Relaxed crystal structures

PdAg2Cd (P4/mmm), relaxed in r2SCAN:
{"group": "P4/mmm", "cell": {"a": 4.03, "c": 4.203}, "sites": [["Pd", "1a", 0, 0, 0], ["Cd", "1c", 0.5, 0.5, 0], ["Ag", "2e", 0, 0.5, 0.5]]}

PdPtCd2 (P4/mmm), relaxed in r2SCAN:
{"group": "P4/mmm", "cell": {"a": 4.251, "c": 3.755}, "sites": [["Pd", "1a", 0, 0, 0], ["Pt", "1c", 0.5, 0.5, 0], ["Cd", "2e", 0, 0.5, 0.5]]}

Mg2PdAg (Fm-3m), relaxed in PBE:
{"group": "Fm-3m", "cell": {"a": 6.518}, "sites": [["Pd", "4a", 0, 0, 0], ["Ag", "4b", 0.5, 0.5, 0.5], ["Mg", "8c", 0.25, 0.25, 0.25]]}

MgPdAg2 (P4/mmm), relaxed in PBEsol:
{"group": "P4/mmm", "cell": {"a": 3.954, "c": 4.101}, "sites": [["Pd", "1a", 0, 0, 0], ["Mg", "1c", 0.5, 0.5, 0], ["Ag", "2e", 0, 0.5, 0.5]]}

MgPdAg2 (P4/mmm), relaxed in r2SCAN:
{"group": "P4/mmm", "cell": {"a": 3.976, "c": 4.158}, "sites": [["Pd", "1a", 0, 0, 0], ["Mg", "1c", 0.5, 0.5, 0], ["Ag", "2e", 0, 0.5, 0.5]]}

Mg2PdPt (P4/mmm), relaxed in r2SCAN:
{"group": "P4/mmm", "cell": {"a": 4.255, "c": 3.436}, "sites": [["Pd", "1a", 0, 0, 0], ["Pt", "1c", 0.5, 0.5, 0], ["Mg", "2e", 0, 0.5, 0.5]]}

Mg2PdPt (I4/mmm), relaxed in PBEsol:
{"group": "I4/mmm", "cell": {"a": 4.237, "c": 6.861}, "sites": [["Pd", "2a", 0, 0, 0], ["Pt", "2b", 0, 0, 0.5], ["Mg", "4d", 0, 0.5, 0.25]]}

PdAg2Cd (I4/mmm), relaxed in PBEsol:
{"group": "I4/mmm", "cell": {"a": 4.009, "c": 8.255}, "sites": [["Pd", "2a", 0, 0, 0], ["Cd", "2b", 0, 0, 0.5], ["Ag", "4d", 0, 0.5, 0.25]]}

Mg2PdPt (I4/mmm), relaxed in r2SCAN:
{"group": "I4/mmm", "cell": {"a": 4.274, "c": 6.806}, "sites": [["Pd", "2a", 0, 0, 0], ["Pt", "2b", 0, 0, 0.5], ["Mg", "4d", 0, 0.5, 0.25]]}
